Relaxed structures from a DFT study of these cases:
- the reaction O-H* + Hf(NMe2)4 → O-Hf(NMe2)3* + HNMe2 (Hf(NMe2)4 = tetrakis(dimethylamido)hafnium) at a full inhibitor layer of bis(dimethylamino)dimethylsilane (bound by SiMe2(NMe2)2 + H* → SiC4H12N* + C2H7N; 2.0 per nm²), less one molecule per cell, on amorphous TiO2 with 4.1 OH per nm²
- the reaction O-[C4H12NSi]* + Hf(NMe2)4 → O-Hf(NMe2)3* + [C4H12NSi]NMe2* (Hf(NMe2)4 = tetrakis(dimethylamido)hafnium) at a full inhibitor layer of bis(dimethylamino)dimethylsilane (bound by SiMe2(NMe2)2 + H* → SiC4H12N* + C2H7N; 2.0 per nm²), less one molecule per cell, on amorphous TiO2 with 4.1 OH per nm²
- the reaction O-[C4H12NSi]* + Hf(NMe2)4 → O-Hf(NMe2)3* + [C4H12NSi]NMe2* (Hf(NMe2)4 = tetrakis(dimethylamido)hafnium) at a full inhibitor layer of bis(dimethylamino)dimethylsilane (bound by SiMe2(NMe2)2 + H* → SiC4H12N* + C2H7N; 2.0 per nm²) on amorphous TiO2 with 4.1 OH per nm²
- the reaction O-H* + Hf(NMe2)4 → O-Hf(NMe2)3* + HNMe2 (Hf(NMe2)4 = tetrakis(dimethylamido)hafnium) at a full inhibitor layer of bis(dimethylamino)dimethylsilane (bound by SiMe2(NMe2)2 + H* → SiC4H12N* + C2H7N; 2.0 per nm²) on amorphous TiO2 with 4.1 OH per nm²
- tetrakis(dimethylamido)hafnium adsorbed on a full inhibitor layer of bis(dimethylamino)dimethylsilane (bound by SiMe2(NMe2)2 + H* → SiC4H12N* + C2H7N; 2.0 per nm²) on amorphous TiO2 with 4.1 OH per nm²
- tetrakis(dimethylamido)hafnium adsorbed on a full inhibitor layer of bis(dimethylamino)dimethylsilane (bound by SiMe2(NMe2)2 + H* → SiC4H12N* + C2H7N; 2.0 per nm²), less one molecule per cell, on amorphous TiO2 with 4.1 OH per nm²

They can include metastable forms and reference structures, such as a clean host or a free molecule. Learned potentials proposed many of the starting structures, and made any amorphous part.

A slab (C12H39N3O75Si3Ti36), relaxed in r2SCAN+rVV10 with the first 47 atoms held:
168
Lattice="13 0 0 -6.5 11.2583 0 0 0 30" pbc="T T F"
O 7.145 3.862 6
O -3.152 5.491 6.403
O 4.19 3.112 6.476
O 3.922 0.177 6.751
Ti 8.773 4.061 6.781
O -2.293 8.465 6.923
O 9.6 2.466 7.042
Ti 5.65 3.967 7.07
Ti -2.344 6.75 7.475
Ti 3.905 1.723 7.724
O 5.365 5.664 7.66
Ti -2.189 10.043 7.885
O -0.652 6.258 7.987
Ti 9.406 1.253 8.396
O 8.118 4.448 8.43
O 4.618 8.38 8.356
O 4.009 11.092 8.418
O 5.609 2.754 8.466
O 7.615 0.843 8.588
O 2.293 1.978 8.579
O -0.467 9.516 8.633
O -3.709 9.711 8.83
Ti 5.281 6.845 9.042
O 4.681 0.531 9.054
O -3.212 6.684 9.059
O 7.301 7.459 9.077
O 1.489 4.777 9.332
O 6.505 10.214 9.357
Ti 4.756 9.804 9.48
Ti 6.247 1.338 9.596
Ti 8.244 5.801 9.605
Ti 0.101 5.889 9.558
Ti -5.105 9.102 9.731
O 9.809 2.031 9.945
O 3.756 6.204 9.909
Ti 1.299 1.832 10.098
Ti 0.307 9.35 10.187
O 2.165 9.78 10.227
O -0.526 1.768 10.281
O 6.402 5.481 10.282
O 0.693 7.411 10.531
Ti 2.87 4.807 10.566
O -1.097 5.112 10.661
O 4.293 3.589 10.766
O 5.373 8.192 10.752
O -0.17 11.157 10.923
O 1.778 0.325 10.963
O 6.78 2.579 11.061
Ti 10.989 1.42 11.197
O 8.898 5.031 11.153
O 1.805 3.087 11.333
O -1.364 8.974 11.318
O 4.393 10.724 11.268
Ti 5.805 4.262 11.445
O -4.412 8.731 11.416
Ti -2.456 4.942 11.83
Ti 2.671 10.135 11.951
O 8.767 0.713 12.147
O 10.697 3.05 12.148
O 1.957 5.509 12.11
Ti 1.506 7.304 12.31
Ti -2.87 8.571 12.302
O 4.691 5.598 12.383
Ti 5.078 7.515 12.368
O 3.127 8.119 12.368
O 0.948 9.335 12.429
O -2.458 6.764 12.504
Ti 2.163 0.098 12.725
Ti 7.436 1.828 12.66
Ti -0.74 10.374 12.676
O -2.703 10.565 12.755
O 6.812 7.002 12.976
O 11.929 1.197 13.099
Ti 1.856 3.431 13.199
O 6.336 3.881 13.306
O 6.239 0.75 13.46
O 5.45 8.967 13.516
O 2.136 1.67 13.567
O -5.593 10.347 13.561
O -2.221 4.753 13.785
Ti -1.464 3.001 13.881
H 0.215 5.941 13.947
O 0.484 6.872 13.875
O 0.251 3.694 13.961
O -3.782 8.211 14.025
Ti 7.309 8.372 14.01
O 3.521 10.536 14.007
Ti 5.461 10.826 13.963
O 8.38 2.583 14.109
O -1.043 9.226 14.101
O 3.222 4.032 14.244
Ti 4.763 4.949 14.209
Ti -2.982 6.441 14.386
O 4.358 6.658 14.723
H 7.079 0.339 14.982
Ti 7.469 4.137 15.023
O 8.486 5.603 14.993
O 1.481 8.834 15.324
O 10.778 2.429 15.394
Ti -0.301 8.194 15.416
H -2.805 10.592 15.416
O -1.764 6.931 15.518
O 7.854 0.316 15.575
Ti 2.727 10.051 15.593
H 2.953 0.921 15.703
O 5.866 4.621 15.671
O 6.77 8.027 15.694
O 5.929 11.143 15.657
Ti 9.046 1.858 15.77
H 1.183 2.354 16.143
H 2.134 5.8 16.216
Ti 5.061 7.576 16.158
C -3.287 11.229 16.167
H -0.072 4.803 16.422
O 4.034 9.038 16.394
O 8.151 3.173 16.523
H -3.563 8.666 16.714
N -4.461 10.571 16.719
O 9.803 0.347 16.831
Si 0.531 0.086 16.921
H 3.96 0.161 16.95
H 10.766 0.315 16.909
O -0.668 9.024 17.013
C 0.756 1.925 17.051
C 1.921 6.395 17.109
H 2.489 7.318 17.05
H -0.211 2.407 17.213
N 0.486 6.684 17.186
C -0.243 5.415 17.312
H -1.312 5.581 17.407
C -4.108 9.333 17.391
O 5.075 6.718 17.723
H -4.994 8.807 17.736
H 1.417 2.179 17.885
H 2.263 5.829 17.986
H 8.636 6.463 18.044
H 5.902 3.707 18.139
H 7.862 4.878 18.116
H 0.116 4.85 18.182
Si -0.057 8.056 18.193
H -3.449 9.531 18.25
H 5.853 9.621 18.308
H 2.196 9.131 18.411
C 6.191 10.651 18.437
H 4.2 3.972 18.474
C 8.214 5.709 18.725
H 5.315 11.24 18.724
C 5.209 4.135 18.864
H -2.279 7.207 18.859
Si 5.506 5.95 19.129
C 1.365 8.866 19.068
H -6.112 10.675 19.279
H 9.03 5.333 19.357
C -1.383 7.544 19.383
N 7.143 6.246 19.542
H 1.015 9.786 19.543
H 5.308 3.585 19.803
H 8.041 8.133 19.917
H 1.766 8.219 19.852
H -1.051 6.74 20.044
H -1.666 8.394 20.007
H 3.376 6.322 20.281
C 7.595 7.28 20.447
C 4.405 6.639 20.467
H 4.412 7.731 20.479
H 8.364 6.885 21.125
H 6.772 7.654 21.055
H 4.688 6.28 21.458

A slab (C12H39N3O75Si3Ti36), relaxed in r2SCAN+rVV10 with the first 47 atoms held:
168
Lattice="13 0 0 -6.5 11.2583 0 0 0 30" pbc="T T F"
O 7.145 3.862 6
O -3.152 5.491 6.403
O 4.19 3.112 6.476
O 3.922 0.177 6.751
Ti 8.773 4.061 6.781
O -2.293 8.465 6.923
O 9.6 2.466 7.042
Ti 5.65 3.967 7.07
Ti -2.344 6.75 7.475
Ti 3.905 1.723 7.724
O 5.365 5.664 7.66
Ti -2.189 10.043 7.885
O -0.652 6.258 7.987
Ti 9.406 1.253 8.396
O 8.118 4.448 8.43
O 4.618 8.38 8.356
O 4.009 11.092 8.418
O 5.609 2.754 8.466
O 7.615 0.843 8.588
O 2.293 1.978 8.579
O -0.467 9.516 8.633
O -3.709 9.711 8.83
Ti 5.281 6.845 9.042
O 4.681 0.531 9.054
O -3.212 6.684 9.059
O 7.301 7.459 9.077
O 1.489 4.777 9.332
O 6.505 10.214 9.357
Ti 4.756 9.804 9.48
Ti 6.247 1.338 9.596
Ti 8.244 5.801 9.605
Ti 0.101 5.889 9.558
Ti -5.105 9.102 9.731
O 9.809 2.031 9.945
O 3.756 6.204 9.909
Ti 1.299 1.832 10.098
Ti 0.307 9.35 10.187
O 2.165 9.78 10.227
O -0.526 1.768 10.281
O 6.402 5.481 10.282
O 0.693 7.411 10.531
Ti 2.87 4.807 10.566
O -1.097 5.112 10.661
O 4.293 3.589 10.766
O 5.373 8.192 10.752
O -0.17 11.157 10.923
O 1.778 0.325 10.963
O 6.78 2.579 11.062
Ti 10.989 1.42 11.196
O 8.898 5.03 11.153
O 1.805 3.087 11.333
O -1.365 8.976 11.316
O 4.393 10.724 11.268
Ti 5.805 4.262 11.445
O -4.411 8.732 11.416
Ti -2.456 4.942 11.83
Ti 2.671 10.135 11.951
O 8.766 0.713 12.146
O 10.697 3.05 12.148
O 1.956 5.508 12.109
Ti 1.506 7.304 12.31
Ti -2.869 8.571 12.302
O 4.691 5.598 12.384
Ti 5.078 7.515 12.368
O 3.127 8.119 12.369
O 0.948 9.335 12.429
O -2.458 6.764 12.504
Ti 2.163 0.099 12.725
Ti 7.435 1.828 12.66
Ti -0.74 10.374 12.676
O -2.703 10.566 12.753
O 6.812 7.003 12.974
O 11.929 1.197 13.1
Ti 1.856 3.431 13.198
O 6.336 3.881 13.306
O 6.239 0.749 13.461
O 5.449 8.967 13.516
O 2.135 1.67 13.567
O -5.595 10.346 13.558
O -2.221 4.753 13.784
Ti -1.464 3.001 13.881
H 0.215 5.94 13.946
O 0.484 6.871 13.875
O 0.251 3.695 13.96
O -3.782 8.211 14.025
Ti 7.31 8.372 14.009
O 3.52 10.536 14.007
Ti 5.461 10.827 13.964
O 8.379 2.582 14.109
O -1.045 9.224 14.099
O 3.222 4.031 14.245
Ti 4.763 4.948 14.209
Ti -2.983 6.44 14.386
O 4.359 6.657 14.725
H 7.08 0.339 14.983
Ti 7.469 4.136 15.024
O 8.485 5.603 14.993
O 1.481 8.833 15.322
O 10.779 2.429 15.394
Ti -0.302 8.193 15.414
H -2.802 10.608 15.415
O -1.765 6.931 15.518
O 7.853 0.317 15.577
Ti 2.726 10.051 15.594
H 2.952 0.934 15.709
O 5.865 4.618 15.672
O 6.772 8.03 15.694
O 5.929 11.143 15.657
Ti 9.046 1.859 15.77
H 1.17 2.359 16.147
H 2.116 5.772 16.213
Ti 5.063 7.578 16.158
C -3.286 11.241 16.169
H -0.096 4.804 16.431
O 4.033 9.037 16.394
O 8.153 3.174 16.524
H -3.555 8.674 16.707
N -4.458 10.577 16.718
O 9.804 0.347 16.83
Si 0.531 0.086 16.922
H 10.767 0.315 16.907
H 3.961 0.17 16.953
H 2.489 7.301 17.017
O -0.665 9.025 17.011
C 0.75 1.926 17.057
C 1.917 6.383 17.099
H -0.218 2.404 17.225
N 0.485 6.683 17.184
C -0.254 5.42 17.321
H -1.321 5.596 17.424
C -4.101 9.338 17.387
O 5.079 6.721 17.722
H -4.986 8.808 17.73
H 1.414 2.179 17.887
H 2.264 5.829 17.981
H 8.642 6.475 18.04
H 5.912 3.71 18.146
H 7.868 4.89 18.109
H 0.108 4.855 18.189
Si -0.045 8.061 18.19
H -3.441 9.535 18.245
H 5.87 9.609 18.308
H 2.232 9.089 18.396
C 6.194 10.644 18.436
H 4.209 3.976 18.477
C 8.221 5.719 18.72
H 5.31 11.222 18.72
C 5.217 4.14 18.869
H -2.268 7.23 18.879
Si 5.513 5.956 19.129
C 1.386 8.871 19.051
H -6.112 10.679 19.28
H 9.038 5.342 19.35
C -1.364 7.56 19.393
N 7.151 6.253 19.54
H 1.051 9.817 19.484
H 5.314 3.593 19.81
H 8.04 8.146 19.915
H 1.76 8.246 19.865
H -1.634 8.414 20.019
H -1.032 6.755 20.053
H 3.384 6.337 20.278
C 7.604 7.287 20.445
C 4.414 6.648 20.466
H 4.426 7.74 20.478
H 8.38 6.894 21.115
H 6.783 7.653 21.061
H 4.694 6.288 21.458

A slab (C20H63HfN7O75Si3Ti36), relaxed in r2SCAN+rVV10 with the first 47 atoms held:
205
Lattice="13 0 0 -6.5 11.2583 0 0 0 32.5" pbc="T T F"
O 7.145 3.862 6
O -3.152 5.491 6.403
O 4.19 3.112 6.476
O 3.922 0.177 6.751
Ti 8.773 4.061 6.781
O -2.293 8.465 6.923
O 9.6 2.466 7.042
Ti 5.65 3.967 7.07
Ti -2.344 6.75 7.476
Ti 3.905 1.723 7.724
O 5.365 5.664 7.66
Ti -2.189 10.043 7.885
O -0.652 6.258 7.987
Ti 9.406 1.253 8.396
O 8.118 4.448 8.43
O 4.618 8.38 8.356
O 4.009 11.092 8.418
O 5.609 2.754 8.466
O 7.615 0.843 8.588
O 2.293 1.978 8.579
O -0.467 9.516 8.633
O -3.709 9.711 8.83
Ti 5.281 6.845 9.042
O 4.681 0.531 9.054
O -3.212 6.684 9.059
O 7.301 7.459 9.077
O 1.489 4.777 9.332
O 6.505 10.214 9.358
Ti 4.756 9.804 9.48
Ti 6.247 1.338 9.596
Ti 8.244 5.801 9.605
Ti 0.101 5.889 9.558
Ti -5.105 9.102 9.731
O 9.809 2.031 9.945
O 3.756 6.204 9.909
Ti 1.299 1.832 10.098
Ti 0.307 9.35 10.187
O 2.165 9.78 10.227
O -0.526 1.768 10.281
O 6.402 5.481 10.282
O 0.693 7.411 10.531
Ti 2.87 4.807 10.566
O -1.097 5.112 10.661
O 4.293 3.589 10.766
O 5.373 8.192 10.752
O -0.17 11.157 10.923
O 1.778 0.325 10.963
O 6.783 2.547 11.099
O 8.893 5.017 11.147
Ti 10.976 1.434 11.205
O 1.809 3.084 11.333
O -1.371 8.97 11.254
O 4.413 10.725 11.272
Ti 5.822 4.224 11.429
O -4.361 8.822 11.423
Ti -2.464 4.947 11.826
Ti 2.673 10.172 11.936
O 8.811 0.752 12.128
O 1.947 5.509 12.101
O 10.67 3.063 12.155
Ti 1.497 7.297 12.291
Ti 5.059 7.487 12.35
O 3.115 8.102 12.345
Ti -2.795 8.609 12.315
O 4.694 5.58 12.378
O 0.936 9.344 12.41
O -2.505 6.771 12.491
Ti 2.165 0.061 12.705
Ti -0.69 10.432 12.662
O -2.647 10.658 12.727
Ti 7.508 1.867 12.769
O 6.817 7.003 12.937
O 11.844 1.211 13.134
Ti 1.808 3.392 13.193
O 6.291 3.836 13.304
O 5.415 8.92 13.537
O -5.636 10.329 13.531
O 6.43 0.645 13.592
O 2.071 1.631 13.555
O -2.27 4.762 13.798
O 0.392 6.803 13.805
Ti -1.552 3.005 13.926
O 0.18 3.663 13.923
H 0.142 5.865 13.85
O -1.182 9.091 13.935
O 3.485 10.464 13.895
Ti 5.446 10.799 13.899
O -3.825 8.23 14.026
Ti 7.285 8.353 13.997
O 8.378 2.604 14.192
O 3.178 3.998 14.228
Ti 4.737 4.902 14.189
Ti -3.07 6.456 14.353
O 4.336 6.638 14.706
O 8.409 5.635 14.943
Ti 7.457 4.118 15.023
O 1.409 8.816 15.084
Ti -0.406 8.111 15.266
H 7.558 0.473 15.373
Ti 2.689 9.914 15.428
H -2.962 10.537 15.419
O 10.807 2.509 15.545
O -1.871 6.941 15.53
O 5.812 4.584 15.648
O 5.823 11.097 15.607
H 2.797 0.867 15.699
O 6.73 8.009 15.7
H 2.038 5.69 15.797
O 8.324 0.337 15.966
H -0.181 4.791 15.992
Ti 5.017 7.588 16.107
H 1.094 2.3 16.24
C -3.434 11.182 16.172
Ti 9.243 2.046 16.418
O 3.936 9.061 16.391
O 8.08 3.372 16.626
H 2.46 7.203 16.597
C 1.901 6.282 16.705
H -3.69 8.623 16.766
N -4.594 10.528 16.757
Si 0.375 0.013 16.908
H 3.827 0.126 16.939
N 0.479 6.574 16.894
O -0.593 8.959 16.895
C -0.227 5.292 16.961
C 0.595 1.851 17.103
H -0.377 2.343 17.185
H -1.271 5.422 17.228
C -4.211 9.307 17.445
H 2.31 5.716 17.551
H 0.264 4.638 17.686
O 4.961 6.754 17.681
H 7.919 8.785 17.837
H 6.855 1.434 17.943
H 4.271 3.955 17.912
H 1.2 2.078 17.987
Si 0.003 7.896 18.001
O 9.666 1.598 18.079
H 5.985 3.657 18.126
H -0.34 11.082 18.2
H 7.828 4.93 18.285
H 2.416 8.409 18.342
H -3.523 9.532 18.273
H 5.848 9.467 18.316
H 8.538 6.546 18.357
C 5.975 10.55 18.368
H 4.97 10.98 18.409
C 5.104 4.08 18.609
H -2.214 6.997 18.629
C 6.434 0.767 18.695
H -2.058 3.979 18.872
C 1.483 8.573 18.884
H 5.5 1.229 19.049
C 8.06 5.757 18.956
Si 5.3 5.873 19.04
H 1.377 9.651 19.043
H 11.758 1.84 19.175
C -1.336 7.36 19.167
H 6.502 10.775 19.3
H 4.889 3.502 19.51
H -0.402 4.078 19.517
N 6.868 6.234 19.631
C -1.427 3.762 19.734
H 8.795 5.398 19.691
N 7.36 0.556 19.792
H -0.993 6.578 19.848
H -1.651 8.213 19.773
H 1.591 8.107 19.866
N 11.509 2.326 20.035
H 3.059 5.979 20.025
H 3.69 9.76 19.959
Hf 9.212 1.398 20.102
H 7.626 8.155 20.127
C 4.045 6.336 20.337
H 3.966 7.411 20.491
H -0.247 10.15 20.501
H -1.792 4.333 20.585
C 7.155 7.275 20.592
H 0.512 2.247 20.752
H 6.537 2.73 20.791
C 0.188 11.096 20.859
C 3.825 9.929 21.029
C -0.501 1.952 21.052
H 6.245 7.606 21.093
H 12.461 0.877 21.215
H 5.856 0.428 21.275
N 8.561 2.921 21.306
H 7.011 4.366 21.263
H 4.282 5.865 21.295
H 4.878 9.705 21.268
N 9.958 0.014 21.405
H 7.848 6.907 21.362
C 7.167 3.299 21.472
H 3.208 9.187 21.562
H 0.881 10.864 21.67
H -0.734 2.448 21.994
H 9.366 4.753 22.023
H 10.404 3.333 22.249
C 9.368 3.672 22.241
H 6.828 3.105 22.502
C 10.101 0.201 22.832
H 9.8 1.205 23.132
H 11.14 0.041 23.165
H 8.985 3.559 23.268
H 2.978 10.744 23.393

A slab (C18H56HfN6O75Si3Ti36), relaxed in r2SCAN+rVV10 with the first 47 atoms held:
195
Lattice="13 0 0 -6.5 11.2583 0 0 0 32.5" pbc="T T F"
O 7.145 3.862 6
O -3.152 5.491 6.403
O 4.19 3.112 6.476
O 3.922 0.177 6.751
Ti 8.773 4.061 6.781
O -2.293 8.465 6.923
O 9.6 2.466 7.042
Ti 5.65 3.967 7.07
Ti -2.344 6.75 7.476
Ti 3.905 1.723 7.724
O 5.365 5.664 7.66
Ti -2.189 10.043 7.885
O -0.652 6.258 7.987
Ti 9.406 1.253 8.396
O 8.118 4.448 8.43
O 4.618 8.38 8.356
O 4.009 11.092 8.418
O 5.609 2.754 8.466
O 7.615 0.843 8.588
O 2.293 1.978 8.579
O -0.467 9.516 8.633
O -3.709 9.711 8.83
Ti 5.281 6.845 9.042
O 4.681 0.531 9.054
O -3.212 6.684 9.059
O 7.301 7.459 9.077
O 1.489 4.777 9.332
O 6.505 10.214 9.358
Ti 4.756 9.804 9.48
Ti 6.247 1.338 9.596
Ti 8.244 5.801 9.605
Ti 0.101 5.889 9.558
Ti -5.105 9.102 9.731
O 9.809 2.031 9.945
O 3.756 6.204 9.909
Ti 1.299 1.832 10.098
Ti 0.307 9.35 10.187
O 2.165 9.78 10.227
O -0.526 1.768 10.281
O 6.402 5.481 10.282
O 0.693 7.411 10.531
Ti 2.87 4.807 10.566
O -1.097 5.112 10.661
O 4.293 3.589 10.766
O 5.373 8.192 10.752
O -0.17 11.157 10.923
O 1.778 0.325 10.963
O 6.773 2.548 11.101
O 8.885 5.019 11.149
Ti 10.98 1.427 11.2
O 1.809 3.084 11.335
O -1.377 8.98 11.265
O 4.406 10.72 11.272
Ti 5.819 4.234 11.437
O -4.369 8.805 11.419
Ti -2.467 4.949 11.819
Ti 2.67 10.162 11.939
O 8.794 0.745 12.132
O 10.669 3.062 12.143
O 1.957 5.515 12.099
Ti 1.488 7.291 12.307
Ti -2.815 8.6 12.316
O 4.697 5.581 12.398
Ti 5.052 7.493 12.352
O 3.11 8.101 12.351
O 0.934 9.345 12.412
O -2.503 6.771 12.484
Ti 2.152 0.055 12.712
Ti -0.708 10.412 12.658
Ti 7.485 1.85 12.757
O -2.666 10.635 12.758
O 6.808 6.996 12.939
O 11.882 1.211 13.095
Ti 1.834 3.384 13.2
O 6.32 3.841 13.306
O -5.649 10.303 13.502
O 6.392 0.648 13.575
O 2.058 1.621 13.56
O 5.402 8.906 13.562
O -2.24 4.769 13.777
O 0.387 6.776 13.814
Ti -1.496 3.012 13.877
O 0.224 3.699 13.942
H 0.148 5.834 13.865
O 3.487 10.477 13.904
Ti 5.45 10.807 13.897
O -3.824 8.212 14.019
Ti 7.28 8.341 13.997
O -1.158 9.089 13.956
O 8.355 2.542 14.228
O 3.211 3.978 14.231
Ti 4.748 4.909 14.217
Ti -3.051 6.444 14.354
O 4.333 6.622 14.765
O 8.422 5.613 14.92
Ti 7.46 4.101 15.024
O 1.454 8.724 15.073
H 7.448 0.381 15.27
Ti -0.393 8.108 15.283
O 10.81 2.496 15.438
Ti 2.673 9.89 15.421
H 3.767 0.405 15.534
O -1.859 6.941 15.537
O 5.867 11.17 15.575
O 5.827 4.545 15.669
O 6.746 8.017 15.711
O 8.206 0.279 15.882
H 2.706 1.727 16.023
H 1.918 5.572 16.119
Ti 5.026 7.614 16.136
Ti 9.207 1.992 16.194
H -3.25 9.368 16.222
C 3.103 0.763 16.331
H 0.624 2.649 16.362
O 3.946 9.09 16.402
H -0.354 4.787 16.473
O 8.133 3.341 16.612
N -4.456 11.059 16.594
H 2.422 7.129 16.778
Si 0.406 0.222 16.871
O -0.555 9.069 16.85
C 1.808 6.255 16.966
C -3.9 9.78 17
N 0.402 6.646 17.112
H 3.724 0.909 17.228
C 0.323 2.042 17.218
H -4.692 9.06 17.191
C -0.404 5.442 17.346
H -0.699 2.324 17.475
H -1.448 5.692 17.516
H 7.862 5.529 17.6
O 4.985 6.755 17.695
H 8.719 7.063 17.699
O 9.755 1.379 17.791
H 2.185 5.752 17.866
H -3.287 9.89 17.908
H 6.645 1.397 18.037
H 0.985 2.288 18.053
Si 0 8.101 18.059
H 6.336 3.931 18.21
H -0.02 4.883 18.209
H 2.375 8.861 18.213
H 6.301 9.422 18.169
C 8.292 6.248 18.295
C 6.203 10.504 18.283
H 5.142 10.737 18.371
H 4.627 3.981 18.619
H -0.55 11.148 18.644
H 9.113 5.739 18.818
H -2.266 7.469 18.826
C 6.271 0.901 18.937
C 5.619 4.308 18.942
C 1.508 8.8 18.875
Si 5.68 6.157 19.079
N 7.29 6.725 19.228
H 1.295 9.806 19.249
H 6.698 10.787 19.217
H 5.38 1.453 19.264
C -1.339 7.79 19.302
H -1.693 3.298 19.615
H -4.818 8.6 19.616
Hf 9.185 1.516 19.702
H 1.802 8.184 19.731
H -2.346 4.927 19.794
H -1.552 8.719 19.838
H 5.841 3.841 19.905
N 7.283 0.872 19.98
H -1.047 7.039 20.04
H 3.612 9.94 19.964
C 7.783 7.725 20.146
C 10.698 3.938 20.269
H 3.654 6.336 20.437
N 9.385 3.362 20.475
C 4.662 6.752 20.517
H 4.568 7.838 20.533
H 8.599 7.326 20.768
H 6.99 8.067 20.811
H 8.273 5.108 20.92
C 3.999 10.31 20.916
N 10.308 0.48 21.045
H 5.064 10.041 20.957
H -0.1 10.522 21.041
C 6.768 0.289 21.202
H -1.753 4.051 21.217
C 8.55 4.142 21.359
H 5.08 6.428 21.473
H 5.925 0.874 21.598
H 7.627 3.6 21.575
H 3.487 9.757 21.72
H 7.546 0.25 21.968
H 11.989 0.787 22.29
C 10.904 0.968 22.27
H 9.06 4.338 22.315
H 10.731 2.038 22.384
H 10.479 0.461 23.15

A slab (C12H39N3O75Si3Ti36), relaxed in r2SCAN+rVV10 with the first 47 atoms held:
168
Lattice="13 0 0 -6.5 11.2583 0 0 0 30" pbc="T T F"
O 7.145 3.862 6
O -3.152 5.491 6.403
O 4.19 3.112 6.476
O 3.922 0.177 6.751
Ti 8.773 4.061 6.781
O -2.293 8.465 6.923
O 9.6 2.466 7.042
Ti 5.65 3.967 7.07
Ti -2.344 6.75 7.475
Ti 3.905 1.723 7.724
O 5.365 5.664 7.66
Ti -2.189 10.043 7.885
O -0.652 6.258 7.987
Ti 9.406 1.253 8.396
O 8.118 4.448 8.43
O 4.618 8.38 8.356
O 4.009 11.092 8.418
O 5.609 2.754 8.466
O 7.615 0.843 8.588
O 2.293 1.978 8.579
O -0.467 9.516 8.633
O -3.709 9.711 8.83
Ti 5.281 6.845 9.042
O 4.681 0.531 9.054
O -3.212 6.684 9.059
O 7.301 7.459 9.077
O 1.489 4.777 9.332
O 6.505 10.214 9.357
Ti 4.756 9.804 9.48
Ti 6.247 1.338 9.596
Ti 8.244 5.801 9.605
Ti 0.101 5.889 9.558
Ti -5.105 9.102 9.731
O 9.809 2.031 9.945
O 3.756 6.204 9.909
Ti 1.299 1.832 10.098
Ti 0.307 9.35 10.187
O 2.165 9.78 10.227
O -0.526 1.768 10.281
O 6.402 5.481 10.282
O 0.693 7.411 10.531
Ti 2.87 4.807 10.566
O -1.097 5.112 10.661
O 4.293 3.589 10.766
O 5.373 8.192 10.752
O -0.17 11.157 10.923
O 1.778 0.325 10.963
O 6.78 2.578 11.063
Ti 10.989 1.42 11.196
O 8.897 5.029 11.153
O 1.804 3.087 11.333
O -1.364 8.975 11.312
O 4.393 10.723 11.266
Ti 5.805 4.263 11.445
O -4.411 8.734 11.417
Ti -2.456 4.941 11.829
Ti 2.674 10.131 11.951
O 8.768 0.712 12.145
O 10.699 3.048 12.148
O 1.956 5.51 12.109
Ti 1.505 7.304 12.31
Ti -2.866 8.572 12.301
O 4.69 5.599 12.379
Ti 5.079 7.516 12.37
O 3.127 8.122 12.368
O 0.947 9.336 12.428
O -2.459 6.763 12.501
Ti 2.164 0.099 12.725
Ti 7.439 1.824 12.658
Ti -0.739 10.375 12.674
O -2.701 10.569 12.75
O 6.813 7.004 12.971
O 11.931 1.196 13.102
Ti 1.857 3.43 13.199
O 6.331 3.886 13.308
O 6.241 0.747 13.461
O 5.452 8.97 13.518
O 2.139 1.67 13.567
O -5.591 10.348 13.565
O -2.219 4.753 13.782
Ti -1.462 3.001 13.881
H 0.219 5.941 13.949
O 0.484 6.873 13.874
O 0.253 3.695 13.964
O -3.779 8.211 14.023
Ti 7.315 8.374 14.004
O 3.52 10.541 14.007
Ti 5.463 10.828 13.971
O 8.376 2.583 14.106
O -1.052 9.219 14.093
O 3.223 4.033 14.242
Ti 4.763 4.951 14.207
Ti -2.981 6.439 14.383
O 4.364 6.666 14.711
H 7.074 0.342 14.991
Ti 7.465 4.139 15.021
O 8.484 5.603 14.985
O 1.477 8.838 15.322
O 10.776 2.434 15.392
Ti -0.307 8.196 15.412
H -2.818 10.676 15.402
O -1.763 6.925 15.516
O 7.85 0.321 15.582
Ti 2.723 10.055 15.593
H 2.936 0.99 15.749
O 5.865 4.626 15.672
O 6.783 8.036 15.692
O 5.933 11.15 15.663
Ti 9.043 1.863 15.77
Ti 5.069 7.589 16.142
C 3.21 0.029 16.181
H 1.101 2.379 16.164
H 2.087 5.732 16.204
O 4.037 9.045 16.384
O 8.15 3.178 16.522
H -0.14 4.817 16.469
H -3.563 8.696 16.668
N -4.45 10.606 16.736
O 9.809 0.355 16.824
Si 0.528 0.09 16.937
H 10.774 0.327 16.886
H 3.969 0.198 16.956
H 2.501 7.274 16.962
O -0.666 9.028 17.009
C 0.728 1.932 17.088
C 1.918 6.366 17.079
N 0.493 6.693 17.19
H -0.234 2.4 17.308
C -0.266 5.445 17.356
C -4.076 9.358 17.376
H -1.327 5.641 17.481
O 5.074 6.725 17.701
H -4.95 8.832 17.753
H 1.43 2.183 17.889
H 7.857 5.154 17.878
H 2.279 5.829 17.966
H 8.785 6.645 17.992
H 5.982 3.789 18.21
H 0.105 4.882 18.222
Si -0.004 8.089 18.186
H -3.379 9.544 18.206
H 2.304 9.07 18.322
H 5.956 9.558 18.317
C 6.193 10.617 18.437
C 8.273 5.873 18.582
H 4.296 4.01 18.656
H 5.26 11.128 18.688
C 5.324 4.224 18.964
H -2.207 7.285 18.984
C 1.45 8.92 18.985
Si 5.589 6.058 19.127
H 9.028 5.347 19.184
H -6.14 10.714 19.298
N 7.234 6.435 19.422
C -1.278 7.616 19.449
H 1.139 9.901 19.356
H 1.808 8.341 19.841
H 5.511 3.719 19.914
H -4.707 8.183 19.966
H -0.921 6.818 20.105
H -1.511 8.481 20.075
H 3.495 6.5 20.309
C 7.74 7.349 20.42
C 4.534 6.795 20.475
H 4.568 7.887 20.465
H 6.928 7.77 21.012
H 8.431 6.839 21.107
H 4.823 6.45 21.469
